Relaxed structures from a DFT study of interstitial Pd in Pd2Al3 (P-3m1)

They can include metastable forms and reference structures, such as a clean host or a free molecule. Learned potentials proposed many of the starting structures, and made any amorphous part.

A periodic cell (Al81Pd55), relaxed in r2SCAN:
136
Lattice="12.6537 0 0 -6.3269 10.9584 0 0 0 15.4867" pbc="T T T"
Al 0.005 0.001 -0.001
Al 4.218 0.001 0.015
Al 8.431 0.001 -0.001
Al 2.111 3.649 -0.001
Al 6.325 3.649 -0.001
Al -4.215 7.31 -0.001
Al -0.003 7.31 -0.001
Pd -0.012 2.443 0.812
Pd 4.218 2.433 0.809
Pd 8.448 2.443 0.812
Pd -2.109 6.074 0.812
Pd 2.117 6.093 0.808
Pd 6.319 6.093 0.808
Pd -4.216 9.743 0.809
Pd -0.002 9.743 0.809
Pd 4.218 9.733 0.808
Al 10.545 1.133 1.807
Al 2.11 1.218 1.823
Al 6.326 1.218 1.823
Al 0.074 4.914 1.807
Al 4.218 4.872 1.83
Al 8.362 4.913 1.807
Al -2.109 8.525 1.823
Al 2.11 8.523 1.83
Al 6.326 8.523 1.83
Pd -2.109 3.653 2.581
Al 4.218 2.435 3.333
Al 2.11 6.089 3.34
Al 6.326 6.089 3.34
Al -4.217 9.742 3.332
Al -0.001 9.742 3.332
Al 4.218 9.74 3.34
Al 0.074 2.393 3.355
Al 8.362 2.393 3.355
Al -2.109 6.174 3.355
Pd 2.116 1.214 4.354
Pd 6.319 1.214 4.354
Pd 10.545 1.232 4.35
Pd -0.012 4.864 4.35
Pd 4.218 4.873 4.354
Pd 8.448 4.864 4.35
Pd -2.109 8.533 4.354
Pd 2.111 8.523 4.354
Pd 6.325 8.523 4.354
Al 4.218 7.306 5.147
Al 4.218 0.001 5.177
Al 2.111 3.658 5.164
Al 6.325 3.658 5.163
Al 0.005 7.305 5.164
Al 8.431 7.305 5.164
Al 2.112 10.955 5.164
Al 6.324 10.955 5.164
Al -2.109 3.653 5.287
Pd 0.012 2.429 5.988
Pd 4.218 2.434 5.975
Pd 8.424 2.429 5.988
Pd -2.109 6.102 5.988
Pd 2.115 6.092 5.978
Pd 6.321 6.092 5.978
Pd -4.216 9.742 5.975
Pd -0.002 9.742 5.975
Pd 4.218 9.735 5.978
Al 2.118 1.213 6.999
Al 6.318 1.213 6.999
Al 10.545 1.208 6.996
Al 0.009 4.876 6.996
Al 4.218 4.864 6.99
Al 8.427 4.876 6.996
Al -2.109 8.534 6.999
Al 2.103 8.527 6.99
Al 6.333 8.527 6.99
Al 0.001 2.435 8.504
Al 4.218 2.436 8.5
Al 8.435 2.435 8.504
Al -2.109 6.09 8.504
Al 2.109 6.089 8.496
Al 6.327 6.089 8.496
Al -4.218 9.741 8.5
Al 0 9.741 8.5
Al 4.218 9.741 8.496
Pd 2.11 1.218 9.519
Pd 6.326 1.218 9.519
Pd 10.545 1.218 9.513
Pd 0 4.871 9.513
Pd 4.218 4.872 9.508
Pd 8.436 4.871 9.513
Pd -2.109 8.525 9.519
Pd 2.11 8.524 9.508
Pd 6.326 8.524 9.508
Al 0 0 10.325
Al 4.218 0.001 10.321
Al 8.435 0 10.325
Al -2.109 3.653 10.325
Al 2.11 3.653 10.325
Al 6.326 3.653 10.325
Al -4.218 7.307 10.325
Al 0 7.307 10.325
Al 4.218 7.306 10.328
Pd 0 2.436 11.136
Pd 4.218 2.435 11.141
Pd 8.436 2.436 11.136
Pd -2.109 6.089 11.136
Pd 2.11 6.089 11.13
Pd 6.326 6.089 11.13
Pd -4.217 9.742 11.141
Pd 0 9.742 11.141
Pd 4.218 9.74 11.13
Al 10.545 1.217 12.145
Al 0.001 4.872 12.145
Al 4.218 4.871 12.149
Al 8.435 4.872 12.145
Al 2.109 8.524 12.149
Al 6.327 8.524 12.149
Al 2.109 1.218 12.153
Al 6.327 1.218 12.153
Al -2.109 8.524 12.153
Al 0.009 2.431 13.653
Al 4.218 2.443 13.659
Al 8.427 2.431 13.653
Al -2.109 6.099 13.653
Al 2.118 6.094 13.65
Al 6.318 6.094 13.65
Al -4.224 9.738 13.659
Al 0.006 9.738 13.659
Al 4.218 9.731 13.65
Pd 2.115 1.215 14.671
Pd 6.321 1.215 14.671
Pd 10.545 1.205 14.661
Pd 0.012 4.878 14.661
Pd 4.218 4.873 14.674
Pd 8.424 4.878 14.661
Pd -2.109 8.531 14.671
Pd 2.111 8.523 14.674
Pd 6.325 8.523 14.674
Al -2.109 3.653 15.362
Al 4.218 7.306 15.472

A periodic cell (Al81Pd55), relaxed in r2SCAN:
136
Lattice="12.6537 0 0 -6.3269 10.9584 0 0 0 15.4867" pbc="T T T"
Al 2.018 3.602 0.006
Al -0.001 7.311 0.015
Al -2.106 10.957 0.015
Al 2.105 10.957 0.005
Pd 4.203 2.449 0.807
Pd 8.461 2.455 0.81
Pd -2.105 6.061 0.808
Pd 2.113 6.07 0.807
Pd 6.316 6.083 0.804
Pd -0.001 9.741 0.8
Pd -4.239 9.759 0.808
Pd 4.248 9.755 0.81
Al 6.321 1.228 1.816
Al 10.538 1.215 1.751
Al 2.135 1.279 1.776
Al 0.065 4.864 1.776
Al 4.216 4.871 1.828
Al 8.355 4.919 1.806
Al 6.327 8.431 1.806
Al -2.11 8.524 1.81
Al 2.115 8.515 1.816
Pd 10.525 3.672 2.601
Pd 6.334 10.933 2.602
Al 4.222 2.431 3.332
Al 0.075 2.48 3.293
Al 2.106 6.095 3.332
Al 6.317 6.084 3.344
Al -2.105 6.186 3.349
Al -4.132 9.698 3.349
Al 0.003 9.744 3.324
Al 8.361 2.387 3.353
Al 4.138 9.702 3.353
Pd 2.096 1.213 4.337
Pd 10.565 1.23 4.332
Pd -0.012 4.864 4.336
Pd 6.321 1.215 4.355
Pd 4.213 4.869 4.355
Pd 8.446 4.865 4.353
Pd -2.097 8.531 4.357
Pd 2.102 8.521 4.355
Pd 6.326 8.536 4.353
Al 6.323 3.658 5.143
Al 4.22 7.302 5.142
Al 4.214 0.009 5.167
Al 8.442 0.005 5.156
Al 2.109 3.654 5.164
Al 0.005 7.3 5.168
Al 8.429 7.303 5.161
Al 12.652 0 5.295
Al 10.543 3.653 5.295
Pd 0.012 2.443 5.99
Pd 4.216 2.436 5.971
Pd 8.423 2.432 5.985
Pd -2.107 6.103 5.985
Pd 2.108 6.088 5.971
Pd 6.324 6.088 5.975
Pd -4.205 9.737 5.985
Pd 0 9.742 5.972
Pd 4.208 9.733 5.985
Al 2.12 1.22 6.998
Al 6.317 1.205 6.993
Al 10.543 1.218 6.995
Al 0.007 4.88 6.998
Al 4.213 4.869 6.987
Al 8.432 4.879 6.994
Al -2.096 8.532 7.005
Al 2.092 8.523 6.993
Al 6.332 8.518 6.994
Al 0.001 2.437 8.512
Al 4.217 2.436 8.495
Al 8.437 2.436 8.5
Al -2.107 6.09 8.505
Al 2.108 6.089 8.495
Al 6.327 6.089 8.495
Al -4.216 9.743 8.505
Al 0.001 9.743 8.502
Al 4.218 9.743 8.5
Pd 2.111 1.219 9.516
Pd 6.327 1.219 9.511
Pd 10.544 1.218 9.51
Pd 0.001 4.874 9.516
Pd 4.22 4.873 9.501
Pd 8.435 4.874 9.507
Pd -2.107 8.526 9.523
Pd 2.109 8.524 9.511
Pd 6.328 8.523 9.507
Al 0.001 0.005 10.329
Al 4.219 0.002 10.324
Al 8.436 0.001 10.325
Al -2.105 3.653 10.329
Al 2.108 3.654 10.33
Al 6.327 3.655 10.327
Al -4.217 7.307 10.326
Al 0.001 7.307 10.324
Al 4.219 7.306 10.327
Pd 4.219 2.439 11.13
Pd 8.436 2.439 11.127
Pd -2.108 6.087 11.138
Pd 2.112 6.089 11.13
Pd 6.327 6.089 11.129
Pd -4.219 9.743 11.138
Pd 0.001 9.742 11.146
Pd 4.22 9.741 11.127
Pd 0.002 2.438 11.153
Al 6.33 1.223 12.147
Al 10.555 1.225 12.141
Al 0.003 4.859 12.15
Al 4.217 4.871 12.149
Al 8.437 4.87 12.146
Al 2.114 8.525 12.147
Al 6.326 8.526 12.146
Al 2.1 1.228 12.15
Al -2.111 8.523 12.152
Al 8.426 2.438 13.645
Al 4.215 9.732 13.645
Al 0.005 2.439 13.735
Al 4.229 2.447 13.65
Al -2.112 6.091 13.655
Al 2.124 6.093 13.65
Al 6.318 6.084 13.65
Al -4.218 9.739 13.655
Al 0.006 9.746 13.658
Pd 10.52 1.204 14.644
Pd 2.137 1.216 14.657
Pd 6.326 1.221 14.673
Pd 0.011 4.897 14.657
Pd 4.208 4.866 14.675
Pd 8.437 4.869 14.665
Pd -2.107 8.526 14.671
Pd 2.11 8.523 14.673
Pd 6.325 8.527 14.665
Al 0.005 0.109 15.41
Al -2.013 3.604 15.41
Al 6.324 3.646 15.475
Al -4.211 7.311 15.484
Al 4.21 7.309 15.475

A periodic cell (Al81Pd55), relaxed in r2SCAN:
136
Lattice="12.6537 0 0 -6.3269 10.9584 0 0 0 15.4867" pbc="T T T"
Al 4.216 0.001 0.036
Al 8.444 0.008 0.029
Al 6.342 3.634 0.014
Al -4.194 7.301 0.014
Al -0.003 7.295 0.029
Pd -0.025 2.45 0.571
Pd 4.212 2.436 0.815
Pd 2.126 6.078 0.812
Pd 6.323 6.09 0.816
Pd -4.221 9.745 0.815
Pd 0.005 9.738 0.816
Pd 4.235 9.731 0.812
Pd 8.525 2.465 0.862
Pd -2.09 5.996 0.862
Al 10.723 1.105 1.823
Al 6.309 1.211 1.818
Al 0.187 4.773 1.823
Al 4.215 4.86 1.834
Al 8.346 4.923 1.808
Al -2.112 8.542 1.818
Al 2.113 8.521 1.829
Al 6.334 8.531 1.834
Al 1.975 1.295 1.856
Al -2.058 3.624 2.71
Pd 0.039 2.414 3.238
Al 4.209 2.42 3.331
Al 2.105 6.118 3.348
Al -0.002 9.742 3.337
Al 4.19 9.729 3.348
Al -4.208 9.756 3.331
Al 8.298 2.348 3.363
Al 6.315 6.095 3.35
Al -2.102 6.251 3.363
Pd 8.519 4.822 4.318
Pd 2.198 1.166 4.402
Pd 6.299 1.206 4.362
Pd 10.422 1.253 4.371
Pd 4.202 4.865 4.352
Pd -0.092 4.96 4.371
Pd 2.098 8.529 4.354
Pd 6.324 8.54 4.352
Pd -2.113 8.554 4.362
Al -0.021 0.086 4.981
Al 2.024 3.628 4.981
Al 4.218 0 5.23
Al 6.321 3.665 5.17
Al -0.001 7.317 5.201
Al 4.214 7.308 5.16
Al 8.422 7.305 5.17
Al 2.099 10.954 5.201
Al -2.089 3.642 5.485
Pd 0.013 2.428 6.032
Pd 8.397 2.443 6.013
Pd 4.211 2.456 5.984
Pd -2.135 6.118 6.013
Pd 2.113 6.076 5.973
Pd 6.326 6.089 5.96
Pd -4.239 9.737 5.984
Pd -0.006 9.745 5.986
Pd 4.23 9.744 5.973
Al 2.102 1.222 7.005
Al 6.304 1.228 7.009
Al 10.557 1.183 7.004
Al 0.036 4.877 7.004
Al 4.204 4.859 6.986
Al 8.402 4.89 7.002
Al -2.129 8.538 7.009
Al 2.113 8.521 6.987
Al 6.33 8.541 6.986
Al -0.001 2.436 8.504
Al 4.212 2.437 8.5
Al 8.435 2.433 8.511
Al -2.107 6.09 8.511
Al 2.113 6.092 8.496
Al 6.318 6.093 8.491
Al -4.222 9.745 8.5
Al 0.001 9.741 8.505
Al 4.217 9.735 8.496
Pd 2.115 1.214 9.522
Pd 6.323 1.213 9.525
Pd 10.541 1.212 9.518
Pd 0.003 4.877 9.518
Pd 4.219 4.872 9.507
Pd 8.433 4.872 9.518
Pd -2.107 8.529 9.525
Pd 2.109 8.524 9.508
Pd 6.326 8.521 9.507
Al 4.218 0 10.326
Al -2.11 3.653 10.321
Al 2.114 3.653 10.324
Al 6.326 3.654 10.32
Al -4.219 7.307 10.32
Al 0.002 7.308 10.326
Al 4.221 7.304 10.323
Al -6.325 10.954 10.324
Al 2.108 10.956 10.325
Pd 0.002 2.434 11.116
Pd 4.225 2.438 11.14
Pd 8.431 2.437 11.139
Pd -2.113 6.092 11.139
Pd 2.118 6.092 11.13
Pd 6.327 6.088 11.131
Pd -4.217 9.733 11.14
Pd 4.219 9.731 11.13
Pd 0.002 9.74 11.151
Al 2.127 1.207 12.144
Al 10.535 1.208 12.136
Al 0.004 4.884 12.136
Al 8.439 4.869 12.149
Al 6.329 1.215 12.159
Al 4.221 4.869 12.151
Al -2.105 8.523 12.159
Al 2.111 8.522 12.154
Al 6.33 8.521 12.151
Al 0.022 2.423 13.588
Al 2.123 6.102 13.649
Al 6.327 6.088 13.649
Al 4.213 9.722 13.649
Al 4.235 2.433 13.659
Al 8.418 2.416 13.661
Al -2.101 6.113 13.661
Al -4.207 9.727 13.66
Al 0.013 9.733 13.669
Pd 10.513 1.18 14.635
Pd 0.017 4.917 14.635
Pd 2.151 1.193 14.651
Pd 6.338 1.215 14.69
Pd 4.236 4.873 14.673
Pd 8.426 4.876 14.661
Pd -2.101 8.515 14.69
Pd 2.116 8.519 14.688
Pd 6.334 8.506 14.673
Al -2.104 3.65 15.256
Al 2.128 3.644 15.416
Al -6.31 10.946 15.416
Al 4.223 7.303 15.48
